Relaxed surfaces of ZnGaAlGeP4 (I-4)

Miller indices refer to the conventional cell with roughly a = 5.4 Å, c = 10.8 Å. A slab's termination, or an adsorbate's site, needn't be the most stable one. Unless it was free, the lattice is the bulk crystal's, which may come from another functional.

A (102) slab (6 Al, 6 Ga, 6 Ge, 24 P and 6 Zn atoms), relaxed in r2SCAN+rVV10 with the first 16 atoms held:
48
Lattice="5.43 0 0 0 15.3464 0 0 0 23.5661" pbc="T T F"
P 4.088 1.905 10.841
Ga 0 3.831 10.823
P 4.055 5.732 10.829
Al 0 7.667 10.823
P 4.057 9.603 10.817
Zn 0 11.504 10.823
P 4.09 13.427 10.807
Ge 0 15.34 10.823
P 1.342 0.009 12.735
Zn 2.715 1.909 12.742
P 1.375 3.833 12.725
Ge 2.715 5.746 12.742
Ga 2.715 9.582 12.742
P 1.34 11.484 12.747
Al 2.715 13.419 12.742
P 1.373 7.657 12.759
P 4.02 5.721 6.74
P 3.928 13.431 6.744
P 3.92 1.993 6.8
P 3.888 9.572 6.876
Zn 5.052 0.008 7.353
Ge 5.047 3.831 7.433
Ga 5.086 7.653 7.407
Al 5.061 11.559 7.402
Zn 2.767 5.747 8.824
Ga 2.801 13.439 8.795
Al 2.733 1.895 8.854
P 1.377 3.858 8.907
P 1.404 7.656 8.9
Ge 2.702 9.601 8.889
P 1.402 11.521 8.923
P 1.357 15.322 8.901
P 4.121 1.888 14.64
P 4.091 5.791 14.642
Al 0.002 3.853 14.683
P 4.112 9.568 14.654
Ge 0.016 11.494 14.714
P 4.087 13.399 14.689
Ga 0.032 15.291 14.712
Zn 0.102 7.682 14.789
Ge 2.37 1.896 16.078
Ga 2.356 5.799 16.178
Al 2.322 9.552 16.19
Zn 2.354 13.377 16.213
P 1.278 0.044 16.736
P 1.263 3.794 16.713
P 1.121 11.473 16.739
P 1.252 7.636 16.896

A (100) slab (4 Al, 4 Ga, 4 Ge, 16 P and 4 Zn atoms), relaxed in r2SCAN+rVV10:
32
Lattice="5.43 0 0 0 10.843 0 0 0 24.835" pbc="T T F"
P 0.644 1.017 7.016
P 4.516 10.227 6.968
Ga 2.611 0.193 8.268
Ge 5.088 2.771 8.404
Zn 3.37 4.628 8.616
Al 5.13 8.702 8.61
P 1.35 3.956 9.618
P 4.106 6.759 9.555
P 1.531 9.492 9.729
P 3.947 1.346 9.838
Ga 0.092 5.407 10.98
Ge 2.762 8.044 11.049
Zn 5.395 10.793 11.019
Al 2.624 2.691 11.159
P 4.099 4.048 12.417
P 1.443 6.697 12.373
P 4.046 9.47 12.418
P 1.272 1.275 12.462
Al 0.091 8.113 13.676
Ge 5.383 2.622 13.786
Zn 2.75 5.371 13.816
Ga 2.623 10.828 13.855
P 4.198 6.768 14.997
P 1.184 4.07 15.106
P 1.365 9.377 15.217
P 4.039 1.338 15.28
Al 3.015 3.281 16.225
Zn 4.776 10.049 16.219
Ge 3.057 8.192 16.431
Ga 0.104 5.615 16.567
P 2.071 6.438 17.819
P 3.629 4.805 17.867

A (110) slab (3 Al, 3 Ga, 3 Ge, 12 P and 3 Zn atoms), relaxed in r2SCAN+rVV10 with the first 8 atoms held:
24
Lattice="6.6434 0 0 -2.2052 6.2668 0 0 0 23.5637" pbc="T T F"
Al 3.322 0 10.811
P 3.332 2.374 10.81
Ge -1.103 3.133 10.811
P -1.119 5.469 10.812
Zn 0 0 12.731
P 0.009 2.344 12.707
Ga 2.219 3.133 12.731
P 2.23 5.48 12.754
P 3.21 2.372 6.662
P -1.176 5.591 6.788
Ge 3.064 0.233 7.366
Al 5.223 3.314 7.386
Zn 2.269 3.076 8.817
P 2.232 5.442 8.846
P 0.029 2.342 8.907
Ga -2.201 6.26 8.868
P 3.336 2.328 14.627
P -1.071 5.472 14.637
Ge 1.125 6.26 14.703
Al -1.06 3.098 14.756
Ga 6.36 0.27 16.134
Zn 1.891 3.293 16.158
P 2.116 5.562 16.643
P -0.139 2.432 16.785

A (121) slab (5 Al, 5 Ga, 5 Ge, 20 P and 5 Zn atoms), relaxed in r2SCAN+rVV10 with the first 14 atoms held:
40
Lattice="6.6434 0 0 0.014 10.1541 0 0 0 25.4727" pbc="T T F"
Zn 2.219 4.353 10.801
P 3.325 8.683 11.108
Ge 1.117 7.979 11.394
P 2.21 2.191 11.709
Ga 6.643 1.452 11.986
P 1.133 5.817 12.276
Al 5.541 5.079 12.578
P 6.647 9.425 12.852
Zn 4.438 8.705 13.171
P 5.53 2.882 13.477
Ge 3.322 2.178 13.763
P 4.429 6.544 14.079
Ga 2.219 5.805 14.356
P 3.338 0.015 14.645
P 4.179 4.347 7.12
P 3.605 6.52 7.395
Ga 2.45 2.916 7.788
P 2.457 0.655 7.892
Al 1.486 6.464 8.321
Zn 0.39 0.21 8.737
P 0.911 4.301 8.756
Ge 5.351 3.719 9.094
P 0.043 8.059 9.286
Ga 4.43 7.204 9.558
P 5.485 1.502 9.87
Al 3.252 0.71 10.122
P 4.393 5.131 10.605
Al 1.104 9.431 14.926
P 2.17 3.624 15.206
Zn 6.556 3.013 15.636
P 1.011 7.206 15.808
Ge 5.421 6.484 16.212
P 0.024 0.809 16.424
Ga 4.535 10.045 16.79
Al 3.669 3.349 16.987
P 5.649 4.45 17.29
Zn 2.386 7.851 17.517
P 4.619 7.936 17.829
Ge 1.636 0.098 17.937
P 3.429 1.442 18.306
